Relaxed structures: P63/mmc Ti2AlN(0001) on P212121 BaSiO3(001)

13 cells of Ti2AlN(0001) on 4 of BaSiO3(001), with [2-750] along [210]; the film is strained by +4.0% and −1.6% in the plane and −0.5% along its normal. The learned potential PET-MAD placed the film on the substrate, for up to three pairs of terminations. DFT then relaxed up to 6 Å on each side of the interface, with the rest of the substrate held and the rest of the film rigid, and the same atoms of each slab alone.

The interface (26 Al, 24 Ba, 26 N, 72 O, 24 Si and 52 Ti atoms), relaxed in r2SCAN+rVV10:
224
Lattice="9.1388 5.5765 0 -9.1388 5.5765 0 0 0 43.2" pbc="T T F"
O -1.097 2.272 6.621
O 3.473 2.272 6.621
O -1.097 7.848 6.621
O 3.473 7.848 6.621
Ba -3.311 3.793 6.912
Ba 1.258 3.793 6.912
Ba 5.828 3.793 6.912
Ba 1.258 9.37 6.912
O -5.672 5.154 7.409
O -1.102 5.154 7.409
O 3.467 5.154 7.409
O 8.037 5.154 7.409
Si -0.798 1.128 7.678
Si -5.368 6.704 7.678
Si -0.798 6.704 7.678
Si 3.771 6.704 7.678
O 0.84 1.173 8.059
O -3.729 6.75 8.059
O 0.84 6.75 8.059
O 5.41 6.75 8.059
O -1.443 1.515 9.188
O -6.013 7.092 9.188
O -1.443 7.092 9.188
O 3.126 7.092 9.188
Si 1.502 1.656 9.506
Si -3.067 7.233 9.506
Si 1.502 7.233 9.506
Si 6.072 7.233 9.506
O -3.364 3.227 9.696
O 1.205 3.227 9.696
O -3.364 8.803 9.696
O 1.205 8.804 9.696
Ba -5.594 4.535 10.362
Ba -1.025 4.535 10.362
Ba 3.545 4.535 10.362
Ba -1.025 10.111 10.362
O -7.98 6.241 10.711
O -3.41 6.241 10.711
O 1.159 6.241 10.711
O 5.729 6.241 10.711
O -1.158 3.43 12.745
O 3.412 3.43 12.745
O -1.158 9.006 12.745
O 3.412 9.006 12.745
Ba 1.054 1.756 13.069
Ba -3.515 7.333 13.069
Ba 1.054 7.333 13.069
Ba 5.624 7.333 13.069
O -5.74 6.024 13.656
O -1.171 6.024 13.656
O 3.398 6.024 13.656
O 7.968 6.024 13.656
Si -6.04 4.471 13.919
Si -1.471 4.471 13.919
Si 3.098 4.471 13.919
Si -1.471 10.048 13.919
O -3.093 4.358 14.288
O 1.476 4.358 14.288
O 6.045 4.358 14.288
O 1.476 9.934 14.288
O -5.378 4.007 15.377
O -0.809 4.007 15.377
O 3.761 4.007 15.377
O -0.809 9.584 15.377
Si -3.756 3.893 15.746
Si 0.814 3.893 15.746
Si 5.383 3.893 15.746
Si 0.814 9.47 15.746
O -3.456 2.341 16.009
O 1.114 2.341 16.009
O -3.456 7.917 16.009
O 1.114 7.917 16.009
Ba -1.231 1.032 16.597
Ba -5.8 6.609 16.597
Ba -1.231 6.609 16.597
Ba 3.339 6.609 16.597
O -8.012 4.935 16.92
O -3.443 4.935 16.92
O 1.127 4.935 16.92
O 5.696 4.935 16.92
O -5.718 7.637 19.006
O -0.92 7.672 19.009
O -0.919 2.035 19.22
Ba 5.781 3.612 19.171
Ba -3.337 3.695 19.201
Ba 1.223 3.691 19.187
O 3.769 7.565 19.184
Ba 1.229 9.248 19.198
O -1.164 5.051 19.441
O -5.766 4.988 19.544
O 3.478 4.969 19.684
O 7.913 4.998 19.661
Si -5.436 6.459 20.05
Si -0.788 6.471 20.051
Si -0.798 0.835 20.269
Si 3.842 6.406 20.281
O -3.817 6.388 20.419
O 0.726 6.223 20.716
O 0.723 0.519 20.91
O 5.292 6.132 21.096
O -1.564 6.831 21.48
O -6.074 6.785 21.559
O 3.002 6.764 21.671
O -1.5 1.166 21.753
O 1.132 2.962 21.814
Si -3.181 6.969 21.848
O -3.477 8.54 21.848
O 1.15 8.588 21.784
O -3.335 3.031 21.868
Si 1.415 7.031 22.021
Si 1.491 1.425 22.081
Si 6.09 7.077 22.216
Ba 3.457 4.075 22.399
Ba -1.033 4.273 22.391
Ba -1.109 9.584 22.387
Ba -5.579 4.164 22.513
O -3.521 5.978 23.052
O 1.057 6.322 23.438
O 1.393 0.877 23.611
O 5.949 6.672 23.808
Ti -3.414 5.954 25.113
Ti 0.183 2.122 25.337
Ti -6.241 6.817 25.315
Ti 1.545 7.307 25.263
Ti -2.695 2.972 25.379
Ti 7.141 5.521 25.397
Ti 4.376 6.411 25.355
Ti 0.827 10.293 25.369
Ti 5.035 3.381 25.458
Ti -5.509 3.81 25.49
Ti 2.299 4.235 25.492
Ti -0.568 5.103 25.452
Ti -1.288 8.179 25.478
N 1.306 0.82 26.502
N -1.503 1.688 26.451
N 0.599 3.816 26.533
N -2.22 4.691 26.473
N 5.51 5.114 26.507
N -5.026 5.553 26.483
N 2.698 5.998 26.475
N -0.093 6.85 26.467
N -2.927 7.664 26.501
N 4.82 8.11 26.522
N 1.987 8.991 26.541
N 3.405 2.949 26.562
N -0.801 9.852 26.554
Ti -3.839 4.278 27.633
Ti -1.768 6.389 27.632
Ti -4.559 7.227 27.629
Ti -0.348 0.409 27.655
Ti 1.76 2.53 27.67
Ti -1.047 3.383 27.655
Ti 3.882 4.708 27.688
Ti -6.677 5.126 27.674
Ti 1.065 5.568 27.651
Ti 5.992 6.833 27.66
Ti 3.167 7.667 27.654
Ti 0.364 8.536 27.66
Ti -2.458 9.422 27.691
Al 0.096 2.084 29.889
Al -2.716 2.942 29.889
Al 5.017 3.371 29.889
Al -5.528 3.8 29.889
Al 2.205 4.229 29.889
Al -0.607 5.087 29.889
Al 7.126 5.516 29.889
Al -3.419 5.945 29.889
Al 4.314 6.374 29.889
Al -6.231 6.803 29.889
Al 1.502 7.232 29.889
Al -1.31 8.09 29.889
Al 0.799 10.235 29.889
Ti -0.36 0.382 32.084
Ti 1.749 2.527 32.084
Ti -1.063 3.385 32.084
Ti -3.875 4.243 32.084
Ti 3.858 4.672 32.084
Ti -6.687 5.101 32.084
Ti 1.046 5.53 32.084
Ti -1.766 6.388 32.084
Ti 5.967 6.816 32.084
Ti -4.578 7.246 32.084
Ti 3.155 7.675 32.084
Ti 0.343 8.532 32.084
Ti -2.469 9.39 32.084
N 1.285 0.814 33.232
N -1.527 1.672 33.232
N 3.394 2.959 33.232
N 0.582 3.817 33.232
N -2.23 4.674 33.232
N 5.503 5.103 33.232
N -5.042 5.532 33.232
N 2.691 5.961 33.232
N -0.121 6.819 33.232
N -2.933 7.677 33.232
N 4.8 8.106 33.232
N 1.988 8.964 33.232
N -0.824 9.822 33.232
Ti 0.115 2.105 34.389
Ti -2.697 2.963 34.389
Ti 5.036 3.392 34.389
Ti -5.509 3.821 34.389
Ti 2.224 4.25 34.389
Ti -0.588 5.108 34.389
Ti 7.145 5.537 34.389
Ti -3.4 5.966 34.389
Ti 4.333 6.395 34.389
Ti -6.212 6.824 34.389
Ti 1.521 7.253 34.389
Ti -1.291 8.111 34.389
Ti 0.818 10.256 34.389
Al -0.34 0.412 36.609
Al 1.769 2.557 36.609
Al -1.043 3.415 36.609
Al -3.855 4.273 36.609
Al 3.878 4.702 36.609
Al -6.667 5.131 36.609
Al 1.066 5.56 36.609
Al -1.746 6.417 36.609
Al 5.987 6.846 36.609
Al -4.558 7.275 36.609
Al 3.175 7.704 36.609
Al 0.363 8.562 36.609
Al -2.449 9.42 36.609

The strained slab of P63/mmc Ti2AlN(0001) alone (26 Al, 26 N and 52 Ti atoms), relaxed in r2SCAN+rVV10:
104
Lattice="9.1388 5.5765 0 -9.1388 5.5765 0 0 0 25.6" pbc="T T F"
Ti 0.171 2.093 7.181
Ti -2.641 2.951 7.181
Ti 5.092 3.38 7.181
Ti -5.453 3.809 7.181
Ti 2.28 4.238 7.181
Ti -0.532 5.096 7.181
Ti 7.201 5.525 7.181
Ti -3.344 5.954 7.181
Ti 4.389 6.383 7.181
Ti -6.156 6.812 7.181
Ti 1.577 7.241 7.181
Ti -1.235 8.099 7.181
Ti 0.874 10.243 7.181
N -1.473 1.665 8.298
N 3.448 2.952 8.298
N 0.636 3.81 8.298
N -2.176 4.668 8.298
N 5.557 5.097 8.298
N -4.988 5.526 8.298
N 2.745 5.955 8.298
N -7.8 6.384 8.298
N -0.067 6.813 8.298
N -2.879 7.671 8.298
N 4.854 8.1 8.298
N 2.042 8.958 8.298
N -0.77 9.816 8.298
Ti -0.302 0.379 9.449
Ti 1.807 2.524 9.449
Ti -1.005 3.382 9.449
Ti -3.817 4.239 9.449
Ti 3.916 4.668 9.449
Ti -6.629 5.097 9.449
Ti 1.104 5.526 9.449
Ti -1.708 6.384 9.449
Ti 6.025 6.813 9.449
Ti -4.52 7.242 9.449
Ti 3.213 7.671 9.449
Ti 0.401 8.529 9.449
Ti -2.411 9.387 9.449
Al 0.142 2.07 11.682
Al -2.67 2.928 11.682
Al 5.063 3.357 11.682
Al -5.482 3.786 11.682
Al 2.251 4.215 11.682
Al -0.561 5.073 11.682
Al 7.172 5.502 11.682
Al -3.373 5.931 11.682
Al 4.36 6.36 11.682
Al -6.185 6.789 11.682
Al 1.548 7.218 11.682
Al -1.264 8.076 11.682
Al 0.845 10.221 11.682
Ti -0.314 0.368 13.878
Ti 1.795 2.513 13.878
Ti -1.017 3.371 13.878
Ti -3.829 4.229 13.878
Ti 3.904 4.657 13.878
Ti -6.641 5.087 13.878
Ti 1.092 5.515 13.878
Ti -1.72 6.373 13.878
Ti 6.013 6.802 13.878
Ti -4.532 7.231 13.878
Ti 3.201 7.66 13.878
Ti 0.389 8.518 13.878
Ti -2.423 9.376 13.878
N -1.481 1.657 15.025
N 3.44 2.944 15.025
N 0.628 3.802 15.025
N -2.184 4.66 15.025
N 5.549 5.089 15.025
N -4.996 5.518 15.025
N 2.737 5.947 15.025
N -7.808 6.376 15.025
N -0.075 6.805 15.025
N -2.887 7.663 15.025
N 4.846 8.092 15.025
N 2.034 8.95 15.025
N -0.778 9.808 15.025
Ti 0.161 2.091 16.183
Ti -2.651 2.949 16.183
Ti 5.082 3.378 16.183
Ti -5.463 3.807 16.183
Ti 2.27 4.236 16.183
Ti -0.542 5.094 16.183
Ti 7.191 5.523 16.183
Ti -3.354 5.952 16.183
Ti 4.379 6.381 16.183
Ti -6.166 6.81 16.183
Ti 1.567 7.239 16.183
Ti -1.245 8.097 16.183
Ti 0.864 10.241 16.183
Al -0.294 0.398 18.403
Al 1.815 2.543 18.403
Al -0.997 3.401 18.403
Al -3.809 4.258 18.403
Al 3.924 4.687 18.403
Al -6.621 5.116 18.403
Al 1.112 5.545 18.403
Al -1.7 6.403 18.403
Al 6.033 6.832 18.403
Al -4.512 7.261 18.403
Al 3.221 7.69 18.403
Al 0.409 8.548 18.403
Al -2.403 9.406 18.403

The interface (26 Al, 24 Ba, 26 N, 72 O, 24 Si and 52 Ti atoms), relaxed in r2SCAN+rVV10:
224
Lattice="9.1388 5.5765 0 -9.1388 5.5765 0 0 0 43.2" pbc="T T F"
O -1.097 2.272 6.547
O 3.473 2.272 6.547
O -1.097 7.848 6.547
O 3.473 7.848 6.547
Ba -3.311 3.793 6.837
Ba 1.258 3.793 6.837
Ba 5.828 3.793 6.837
Ba 1.258 9.37 6.837
O -5.672 5.154 7.334
O -1.102 5.154 7.334
O 3.467 5.154 7.334
O 8.037 5.154 7.334
Si -0.798 1.128 7.603
Si -5.368 6.704 7.603
Si -0.798 6.704 7.603
Si 3.771 6.704 7.603
O 0.84 1.173 7.984
O -3.729 6.75 7.984
O 0.84 6.75 7.984
O 5.41 6.75 7.984
O -1.443 1.515 9.113
O -6.013 7.092 9.113
O -1.443 7.092 9.113
O 3.126 7.092 9.113
Si 1.502 1.656 9.432
Si -3.067 7.233 9.432
Si 1.502 7.233 9.432
Si 6.072 7.233 9.432
O -3.364 3.227 9.621
O 1.205 3.227 9.621
O -3.364 8.803 9.621
O 1.205 8.804 9.621
Ba -5.594 4.535 10.287
Ba -1.025 4.535 10.287
Ba 3.545 4.535 10.287
Ba -1.025 10.111 10.287
O -7.98 6.241 10.636
O -3.41 6.241 10.636
O 1.159 6.241 10.636
O 5.729 6.241 10.636
O -1.158 3.43 12.671
O 3.412 3.43 12.671
O -1.158 9.006 12.671
O 3.412 9.006 12.671
Ba 1.054 1.756 12.994
Ba -3.515 7.333 12.994
Ba 1.054 7.333 12.994
Ba 5.624 7.333 12.994
O -5.74 6.024 13.581
O -1.171 6.024 13.581
O 3.398 6.024 13.581
O 7.968 6.024 13.581
Si -6.04 4.471 13.845
Si -1.471 4.471 13.845
Si 3.098 4.471 13.845
Si -1.471 10.048 13.845
O -3.093 4.358 14.213
O 1.476 4.358 14.213
O 6.045 4.358 14.213
O 1.476 9.934 14.213
O -5.378 4.007 15.303
O -0.809 4.007 15.303
O 3.761 4.007 15.303
O -0.809 9.584 15.303
Si -3.756 3.893 15.671
Si 0.814 3.893 15.671
Si 5.383 3.893 15.671
Si 0.814 9.47 15.671
O -3.456 2.341 15.935
O 1.114 2.341 15.935
O -3.456 7.917 15.935
O 1.114 7.917 15.935
Ba -1.231 1.032 16.522
Ba -5.8 6.609 16.522
Ba -1.231 6.609 16.522
Ba 3.339 6.609 16.522
O -8.012 4.935 16.845
O -3.443 4.935 16.845
O 1.127 4.935 16.845
O 5.696 4.935 16.845
O 3.509 7.665 18.869
O -1.042 2.069 19
O -5.627 7.608 19.039
O -0.846 7.601 18.951
Ba -3.337 3.7 19.139
Ba 5.807 3.664 19.081
Ba 1.215 3.684 19.176
Ba 1.262 9.308 19.17
O 3.459 5.034 19.54
O 7.951 5.009 19.614
O -5.683 4.993 19.748
O -1.151 5.023 19.688
Si 3.796 6.537 19.965
Si -0.865 0.92 20.098
Si -0.719 6.502 20.105
Si -5.386 6.502 20.169
O 5.389 6.549 20.437
O 0.724 0.811 20.609
O 0.813 6.288 20.736
O -3.805 6.478 20.703
O 3.158 6.924 21.437
O -1.448 7.027 21.505
O -1.571 1.27 21.587
O -6.127 6.862 21.629
O -3.326 8.87 21.713
O -3.331 3.221 21.78
Si 5.961 7.203 21.87
Si -3.027 7.309 21.907
O 1.268 8.629 21.907
Si 1.392 1.455 21.994
O 1.137 3.034 21.964
Si 1.612 7.074 21.979
Ba 3.525 4.281 22.445
Ba -1.017 4.311 22.55
Ba -0.923 9.841 22.456
Ba -5.52 4.364 22.624
O -8.132 6.061 23.238
O 5.35 6.495 23.181
O 1.571 6.183 23.335
O -3.221 6.717 23.376
Al 5.21 6.772 25.047
Al -8.189 5.827 25.157
Al 1.875 6.101 25.222
Al -2.849 7.072 25.171
Al -1.338 2.233 25.498
Al 1.414 3.111 25.514
Al -3.409 4.093 25.493
Al -0.125 8.217 25.512
Al 2.61 8.913 25.537
Al 4.206 3.818 25.585
Al 6.95 4.528 25.55
Al -5.622 6.592 25.574
Al -0.816 5.154 25.668
Ti -4.678 2.95 27.641
Ti -6.783 5.123 27.642
Ti 3.758 5.57 27.584
Ti -3.954 5.963 27.628
Ti 6.573 6.403 27.611
Ti 0.268 1.689 27.651
Ti 0.946 4.702 27.69
Ti -1.179 6.849 27.717
Ti 1.619 7.667 27.667
Ti -3.272 8.947 27.71
Ti -0.436 9.861 27.671
Ti 3.052 2.564 27.757
Ti -1.849 3.826 27.764
N 1.895 1.244 28.842
N -3.038 2.519 28.823
N 2.603 4.287 28.845
N -5.138 4.675 28.803
N 5.399 5.113 28.8
N 8.213 5.982 28.808
N 3.291 7.252 28.796
N -4.437 7.667 28.847
N -1.615 8.568 28.846
N 1.194 9.4 28.828
N -0.197 3.392 28.859
N -2.334 5.544 28.864
N 0.469 6.399 28.852
Ti -1.389 2.088 29.986
Ti 1.424 2.965 30.003
Ti 4.244 3.841 29.994
Ti -3.506 4.244 29.984
Ti 7.05 4.693 29.979
Ti -0.678 5.112 30.013
Ti -8.414 5.54 29.979
Ti 2.14 5.973 29.977
Ti -5.598 6.382 29.981
Ti 4.937 6.816 29.965
Ti -2.799 7.254 30.003
Ti 0.016 8.122 29.998
Ti 2.831 8.964 29.964
Al 0.292 1.65 32.201
Al 3.104 2.508 32.201
Al -4.629 2.937 32.201
Al -1.817 3.795 32.201
Al 0.995 4.653 32.201
Al -6.738 5.082 32.201
Al 3.807 5.511 32.201
Al -3.926 5.94 32.201
Al 6.619 6.369 32.201
Al -1.114 6.798 32.201
Al 1.698 7.656 32.201
Al -3.223 8.943 32.201
Al -0.411 9.8 32.201
Ti -1.361 2.091 34.421
Ti 1.451 2.949 34.421
Ti 4.263 3.807 34.421
Ti -3.47 4.236 34.421
Ti 7.075 4.665 34.421
Ti -0.658 5.094 34.421
Ti -8.391 5.523 34.421
Ti 2.154 5.952 34.421
Ti -5.579 6.381 34.421
Ti 4.966 6.81 34.421
Ti -2.767 7.239 34.421
Ti 0.045 8.097 34.421
Ti 2.857 8.955 34.421
N 1.915 1.238 35.554
N -3.006 2.525 35.554
N -0.194 3.383 35.554
N 2.618 4.241 35.554
N -5.115 4.67 35.554
N 5.43 5.099 35.554
N -2.303 5.528 35.554
N 8.242 5.957 35.554
N 0.509 6.386 35.554
N 3.321 7.244 35.554
N -4.412 7.673 35.554
N -1.6 8.531 35.554
N 1.212 9.389 35.554
Ti 0.274 1.663 36.69
Ti 3.086 2.521 36.69
Ti -4.647 2.949 36.69
Ti -1.835 3.807 36.69
Ti 0.977 4.665 36.69
Ti -6.756 5.094 36.69
Ti 3.789 5.523 36.69
Ti -3.944 5.952 36.69
Ti 6.601 6.381 36.69
Ti -1.132 6.81 36.69
Ti 1.68 7.668 36.69
Ti -3.241 8.955 36.69
Ti -0.429 9.813 36.69

The strained slab of P63/mmc Ti2AlN(0001) alone (26 Al, 26 N and 52 Ti atoms), relaxed in r2SCAN+rVV10:
104
Lattice="9.1388 5.5765 0 -9.1388 5.5765 0 0 0 25.6" pbc="T T F"
Al -1.412 2.135 7.178
Al 1.401 2.993 7.178
Al 4.212 3.85 7.178
Al -3.521 4.28 7.178
Al 7.024 4.709 7.178
Al -0.709 5.138 7.178
Al -8.441 5.566 7.178
Al 2.103 5.996 7.178
Al -5.629 6.425 7.178
Al 4.916 6.853 7.178
Al -2.817 7.283 7.178
Al -0.005 8.141 7.178
Al 2.807 8.998 7.178
Ti 0.249 1.691 9.386
Ti 3.061 2.549 9.386
Ti -4.672 2.978 9.386
Ti -1.86 3.836 9.386
Ti 0.952 4.694 9.386
Ti -6.781 5.123 9.386
Ti 3.764 5.552 9.386
Ti -3.969 5.981 9.386
Ti 6.576 6.41 9.386
Ti -1.157 6.839 9.386
Ti 1.655 7.697 9.386
Ti -3.266 8.984 9.386
Ti -0.454 9.842 9.386
N 1.895 1.256 10.554
N -3.026 2.543 10.554
N -0.214 3.401 10.554
N 2.598 4.259 10.554
N -5.135 4.688 10.554
N 5.41 5.117 10.554
N -2.323 5.546 10.554
N 8.222 5.975 10.555
N 0.489 6.404 10.554
N 3.301 7.262 10.554
N -4.432 7.691 10.555
N -1.62 8.549 10.555
N 1.192 9.406 10.555
Ti -1.382 2.11 11.708
Ti 1.43 2.968 11.708
Ti 4.242 3.826 11.708
Ti -3.491 4.255 11.708
Ti 7.054 4.684 11.708
Ti -0.679 5.113 11.708
Ti -8.412 5.542 11.708
Ti 2.133 5.971 11.708
Ti -5.6 6.4 11.708
Ti 4.945 6.829 11.708
Ti -2.788 7.258 11.708
Ti 0.024 8.116 11.708
Ti 2.836 8.974 11.708
Al 0.286 1.661 13.918
Al 3.098 2.519 13.918
Al -4.635 2.948 13.918
Al -1.823 3.806 13.918
Al 0.989 4.664 13.918
Al -6.744 5.093 13.918
Al 3.801 5.522 13.918
Al -3.932 5.951 13.918
Al 6.613 6.38 13.918
Al -1.12 6.809 13.918
Al 1.692 7.667 13.918
Al -3.229 8.954 13.918
Al -0.417 9.812 13.918
Ti -1.367 2.102 16.137
Ti 1.445 2.96 16.137
Ti 4.257 3.818 16.137
Ti -3.476 4.247 16.137
Ti 7.069 4.676 16.137
Ti -0.664 5.105 16.137
Ti -8.397 5.534 16.137
Ti 2.148 5.963 16.137
Ti -5.585 6.392 16.137
Ti 4.96 6.821 16.137
Ti -2.773 7.25 16.137
Ti 0.039 8.108 16.137
Ti 2.851 8.966 16.137
N 1.909 1.249 17.271
N -3.012 2.536 17.271
N -0.2 3.394 17.271
N 2.612 4.252 17.271
N -5.121 4.681 17.271
N 5.424 5.11 17.271
N -2.309 5.539 17.271
N 8.236 5.968 17.271
N 0.503 6.397 17.271
N 3.315 7.255 17.271
N -4.418 7.684 17.271
N -1.606 8.542 17.271
N 1.206 9.4 17.271
Ti 0.268 1.674 18.406
Ti 3.08 2.532 18.406
Ti -4.653 2.961 18.406
Ti -1.841 3.819 18.406
Ti 0.971 4.676 18.406
Ti -6.762 5.105 18.406
Ti 3.783 5.534 18.406
Ti -3.95 5.963 18.406
Ti 6.595 6.392 18.406
Ti -1.138 6.821 18.406
Ti 1.674 7.679 18.406
Ti -3.247 8.966 18.406
Ti -0.435 9.824 18.406
